Relaxed structures: Ia-3 La2O3(110) on I-42d CdSiAs2(110)

2 cells of La2O3(110) on 4 of CdSiAs2(110), with [001] along [001]; the film is strained by +4.1% and −3.7% in the plane and +0.2% along its normal. The learned potential PET-MAD placed the film on the substrate, for up to three pairs of terminations. DFT then relaxed up to 6 Å on each side of the interface, with the rest of the substrate held and the rest of the film rigid, and the same atoms of each slab alone.

The strained slab of Ia-3 La2O3(110) alone (80 La and 120 O atoms), relaxed in r2SCAN+rVV10:
200
Lattice="-8.675 6.6295 0 -10.1326 -13.259 0 0 0 32" pbc="T T F"
O -14.254 -10.04 6.845
O -13.525 -0.096 6.846
La -9.434 -6.312 6.871
La -8.705 3.632 6.872
La -11.953 -9.184 7.041
O -9.591 -8.662 7.04
La -11.224 0.76 7.041
O -8.862 1.282 7.041
La -16.327 -5.828 7.078
O -15.282 -3.786 7.062
La -6.923 -2.512 7.079
O -5.878 -0.47 7.063
O -11.596 -6.627 7.154
O -8.74 -4.032 7.221
La -13.306 -2.417 7.219
La -3.903 0.898 7.218
O -10.867 3.317 7.154
O -8.01 5.913 7.221
O -11.796 -11.437 7.3
O -11.068 -1.493 7.3
O -15.054 -6.881 8.589
O -5.65 -3.566 8.589
La -8.055 -9.21 8.67
O -8.179 -6.708 8.729
La -7.326 0.734 8.671
O -7.449 3.236 8.729
La -5.766 -6.005 8.85
La -10.793 -12.746 8.896
La -15.17 -9.32 8.85
O -12.236 -3.827 8.872
La -10.064 -2.802 8.896
O -2.832 -0.512 8.872
O -17.269 -4.984 8.976
O -7.865 -1.67 8.976
O -12.757 -8.699 9.134
La -12.79 -6.165 9.128
La -3.385 -2.85 9.129
O -12.028 1.245 9.135
O -14.414 -1.78 9.164
O -5.01 1.535 9.164
O -11.926 -11.541 10.839
O -9.144 -8.784 10.8
La -16.19 -6.268 10.77
La -6.786 -2.954 10.771
O -11.197 -1.597 10.839
O -8.415 1.161 10.8
O -9.106 -3.825 10.941
O -8.377 6.12 10.941
O -11.308 -6.645 10.982
La -8.933 -6.236 10.955
La -13.217 -2.906 10.954
La -3.814 0.409 10.954
O -10.579 3.299 10.982
La -8.204 3.708 10.955
La -11.534 -9.163 11.146
O -15.952 -8.639 11.057
O -6.548 -5.324 11.057
O -14.009 -5.227 11.089
O -4.606 -1.912 11.089
La -10.806 0.782 11.146
La -10.664 -12.457 12.742
La -9.935 -2.512 12.742
O -14.607 -1.998 12.668
O -5.203 1.317 12.668
O -16.901 -5.205 12.761
O -7.498 -1.891 12.761
O -13.104 -8.434 12.856
La -12.594 -6.041 12.95
La -3.19 -2.727 12.95
O -12.375 1.51 12.856
La -8.259 -9.355 12.951
O -12.082 -3.649 13.046
O -2.678 -0.334 13.046
La -7.531 0.589 12.951
O -8.294 -6.877 13.139
O -7.565 3.067 13.139
O -10.585 -10.082 13.232
La -5.853 -6.258 13.161
O -9.856 -0.138 13.232
La -5.124 3.687 13.161
La -13.646 -2.926 14.743
La -4.242 0.388 14.743
O -11.206 -6.838 14.823
O -9.235 -3.449 14.829
O -10.477 3.106 14.823
O -8.506 6.495 14.829
O -13.884 -5.417 14.909
O -4.481 -2.103 14.909
La -11.947 -9.148 14.96
O -16.066 -8.278 15.007
La -16.254 -5.863 14.956
O -6.662 -4.963 15.007
La -6.851 -2.549 14.956
La -11.218 0.797 14.96
O -16.025 -3.338 15.087
O -13.261 -0.546 15.091
O -6.621 -0.023 15.087
O -3.857 2.769 15.091
La -9.011 -5.835 15.172
La -8.282 4.109 15.172
O -10.702 -10.233 16.682
O -9.973 -0.289 16.682
La -12.434 -5.854 16.76
O -12.465 -3.347 16.778
La -3.03 -2.539 16.76
O -3.061 -0.032 16.778
O -7.9 -7.163 16.873
O -7.171 2.782 16.873
La -10.793 -12.67 16.965
La -15.127 -9.357 16.968
La -5.723 -6.042 16.968
La -10.064 -2.726 16.965
O -12.955 -8.236 17.063
O -12.226 1.708 17.063
La -8.421 -9.543 17.174
O -17.071 -5.423 17.154
O -10.155 -5.164 17.248
O -7.667 -2.108 17.154
La -7.692 0.401 17.174
O -9.426 4.781 17.248
La -11.84 -9.562 18.761
O -16.267 -8.226 18.84
O -13.508 -5.426 18.848
O -6.863 -4.911 18.84
O -4.104 -2.112 18.848
La -11.112 0.382 18.761
O -13.465 -0.491 18.927
O -4.061 2.824 18.927
La -8.906 -6.247 18.972
O -15.65 -3.35 19.023
La -13.274 -2.902 18.978
O -6.246 -0.035 19.023
La -3.87 0.413 18.978
La -8.178 3.697 18.972
O -11.619 -11.954 19.103
O -9.653 -8.558 19.109
O -10.89 -2.01 19.103
O -8.924 1.386 19.109
La -15.883 -5.844 19.189
La -6.479 -2.529 19.189
O -10.275 -5.31 20.686
O -9.547 4.634 20.686
La -14.99 -9.147 20.776
O -12.571 -8.553 20.787
La -5.586 -5.832 20.776
O -11.842 1.391 20.787
O -17.459 -5.104 20.884
O -8.056 -1.789 20.884
La -8.241 -9.35 20.956
O -7.74 -6.966 21.044
La -12.603 -6.074 20.954
La -3.199 -2.759 20.954
La -7.512 0.595 20.956
O -7.011 2.978 21.044
La -10.19 -2.964 21.138
La -0.786 0.351 21.138
O -14.926 -6.753 21.23
O -12.628 -3.578 21.162
O -5.522 -3.438 21.23
O -3.224 -0.263 21.162
La -9.294 -6.27 22.766
La -8.565 3.674 22.766
O -9.508 -8.698 22.893
O -15.549 -3.481 22.889
O -13.546 -0.155 22.868
O -6.145 -0.166 22.889
O -8.779 1.246 22.893
O -4.143 3.159 22.868
La -11.863 -9.272 22.985
La -16.259 -5.793 23.03
La -6.856 -2.478 23.03
La -11.134 0.672 22.985
O -11.703 -11.713 23.118
O -11.73 -6.755 23.085
O -8.9 -3.851 23.122
O -10.974 -1.768 23.118
O -11.001 3.189 23.085
O -8.172 6.093 23.122
La -13.291 -2.658 23.324
La -3.887 0.657 23.324
O -14.878 -6.861 24.56
O -8.025 -6.648 24.636
O -5.475 -3.547 24.56
O -7.296 3.296 24.636
La -8.018 -9.114 24.697
La -7.289 0.83 24.697
La -10.688 -12.79 24.846
O -8.928 -11.357 24.85
O -11.96 -4.096 24.768
La -9.96 -2.846 24.846
O -8.199 -1.412 24.85
O -2.556 -0.782 24.768
La -15.111 -9.441 24.88
La -5.707 -6.126 24.88
O -12.721 -8.732 25.06
La -12.756 -6.415 25.055
La -3.353 -3.1 25.055
O -14.505 -1.797 25.12
O -11.992 1.213 25.06
O -5.102 1.518 25.12

The strained slab of Ia-3 La2O3(110) alone (80 La and 120 O atoms), relaxed in r2SCAN+rVV10:
200
Lattice="-8.675 6.6295 0 -10.1326 -13.259 0 0 0 32" pbc="T T F"
O -15.975 -3.388 6.842
O -6.571 -0.073 6.842
La -12.19 -9.578 6.939
O -13.725 -0.175 6.888
La -11.461 0.366 6.939
O -4.321 3.139 6.888
La -13.777 -2.665 7.109
La -4.373 0.65 7.109
O -17.971 -7.155 7.156
La -9.481 -5.929 7.156
O -8.567 -3.84 7.157
La -8.752 4.015 7.156
O -10.198 -8.204 7.262
La -16.071 -5.677 7.271
O -13.711 -5.04 7.349
La -6.667 -2.362 7.271
O -4.307 -1.725 7.349
O -9.469 1.74 7.262
O -11.399 -1.792 7.439
O -1.995 1.523 7.439
La -8.426 -9.078 8.665
La -7.697 0.867 8.665
O -12.814 -8.656 8.89
O -8.189 -6.605 8.884
O -10.752 -5.159 8.86
O -12.085 1.288 8.89
O -7.46 3.339 8.884
O -10.023 4.786 8.86
La -10.689 -12.801 8.963
La -5.778 -6.125 8.982
La -9.96 -2.856 8.964
La -5.049 3.819 8.982
O -15.272 -7.01 9.092
O -17.337 -4.844 9.085
O -5.868 -3.695 9.092
O -14.647 -2.026 9.118
O -7.934 -1.529 9.085
O -5.243 1.288 9.118
La -12.976 -6.184 9.209
La -3.572 -2.869 9.209
O -11.979 -11.737 10.753
O -9.507 -8.691 10.829
La -9.556 -6.185 10.844
O -11.25 -1.793 10.753
O -8.778 1.253 10.83
La -8.828 3.759 10.844
O -14.053 -4.856 10.937
O -4.649 -1.541 10.937
La -11.918 -9.317 11.033
La -16.232 -5.967 11.032
La -6.828 -2.653 11.032
La -11.189 0.627 11.033
O -8.993 -3.799 11.108
O -8.264 6.145 11.108
O -14.329 -9.923 11.199
La -13.535 -2.476 11.214
O -13.601 0.021 11.199
La -4.131 0.839 11.214
O -11.798 -6.864 11.3
O -11.069 3.08 11.3
La -10.855 -12.413 12.811
La -10.126 -2.469 12.811
O -15.103 -7.12 12.891
O -8.459 -6.605 12.898
O -5.699 -3.806 12.891
O -7.73 3.339 12.898
La -8.692 -9.13 13.028
La -13.06 -5.784 13.022
O -17.177 -4.911 12.977
La -3.656 -2.469 13.022
O -7.773 -1.596 12.977
La -7.963 0.815 13.028
O -14.992 -2.052 13.073
O -5.588 1.263 13.073
O -11.076 -10.021 13.153
La -6.083 -6.188 13.239
O -12.314 -3.473 13.159
O -2.91 -0.158 13.159
O -10.348 -0.077 13.153
La -5.354 3.757 13.239
O -11.697 -6.719 14.75
La -16.369 -6.204 14.824
O -9.402 -3.511 14.843
La -6.965 -2.889 14.824
O -10.968 3.226 14.75
O -8.674 6.433 14.843
O -13.929 -10.227 14.938
O -13.2 -0.282 14.938
La -9.369 -5.991 15.033
La -13.71 -2.675 15.032
La -4.306 0.639 15.032
La -8.641 3.953 15.033
O -14.222 -5.067 15.128
O -4.818 -1.753 15.128
La -11.776 -9.088 15.243
O -9.335 -8.469 15.222
La -11.047 0.856 15.243
O -8.606 1.475 15.222
O -7.044 -5.263 15.314
O -6.315 4.681 15.314
La -12.658 -5.79 16.825
La -3.254 -2.476 16.825
O -17.069 -5.267 16.912
O -7.665 -1.953 16.912
O -15.098 -1.878 16.905
O -5.694 1.437 16.905
La -5.682 -6.198 17.042
O -12.419 -3.299 16.991
La -10.049 -2.853 17.038
O -3.016 0.015 16.991
La -0.646 0.462 17.038
La -4.954 3.746 17.042
O -10.967 -10.383 17.089
O -10.238 -0.439 17.089
O -13.043 -8.171 17.173
O -10.279 -5.379 17.169
O -12.314 1.774 17.173
O -9.55 4.565 17.169
La -8.618 -9.511 17.254
La -7.889 0.433 17.254
O -16.331 -8.428 18.764
O -6.927 -5.113 18.764
La -13.87 -2.863 18.842
La -4.466 0.452 18.842
O -13.839 -5.37 18.861
O -4.435 -2.055 18.861
La -11.905 -9.304 19.05
O -9.729 -8.183 18.955
La -16.24 -5.991 19.047
La -6.836 -2.676 19.047
La -11.177 0.641 19.05
O -9 1.761 18.955
O -13.349 -0.481 19.145
O -3.945 2.834 19.145
O -18.637 -6.608 19.236
O -9.233 -3.294 19.236
La -9.207 -5.803 19.256
O -16.149 -3.553 19.33
O -6.745 -0.238 19.33
La -8.479 4.141 19.256
La -15.203 -9.1 20.847
La -5.799 -5.785 20.847
O -10.744 -10.452 20.907
O -12.789 -3.279 20.93
O -10.016 -0.508 20.907
O -3.386 0.036 20.93
La -8.711 -9.084 21.029
O -12.834 -8.222 20.997
La -13.042 -5.829 21.034
O -10.68 -5.344 21.043
La -3.638 -2.514 21.034
La -7.982 0.86 21.029
O -12.105 1.723 20.997
O -9.951 4.6 21.043
O -7.986 -6.781 21.159
O -15.444 -6.692 21.184
O -6.041 -3.378 21.184
La -10.448 -2.876 21.208
La -1.044 0.439 21.208
O -7.257 3.164 21.159
O -15.988 -3.304 22.817
O -6.584 0.011 22.817
La -11.979 -9.505 22.861
O -13.699 -0.188 22.861
La -11.251 0.439 22.861
O -4.296 3.127 22.861
O -18.336 -6.909 23
O -8.933 -3.595 23
O -9.851 -8.387 23.11
La -9.444 -6.017 23.079
La -13.669 -2.692 23.127
La -4.265 0.622 23.127
O -9.122 1.557 23.11
La -8.715 3.927 23.079
O -13.708 -5.208 23.241
O -4.305 -1.893 23.241
La -16.161 -5.755 23.292
La -6.758 -2.441 23.292
O -11.336 -1.95 23.419
O -1.932 1.365 23.419
O -7.928 -6.613 24.683
O -7.199 3.331 24.683
La -8.22 -9.034 24.759
O -12.707 -8.456 24.808
O -10.975 -5.054 24.781
O -1.571 -1.739 24.781
La -7.492 0.91 24.759
O -11.978 1.489 24.808
O -9.037 -11.307 24.935
O -15.247 -7.072 24.924
La -5.722 -6.172 24.947
O -5.843 -3.757 24.924
La -9.984 -2.906 24.925
O -8.308 -1.362 24.935
La -0.581 0.408 24.925
La -4.994 3.772 24.947
La -13.001 -6.29 25.12
La -3.597 -2.975 25.12
O -14.601 -1.997 25.121
O -5.198 1.318 25.121
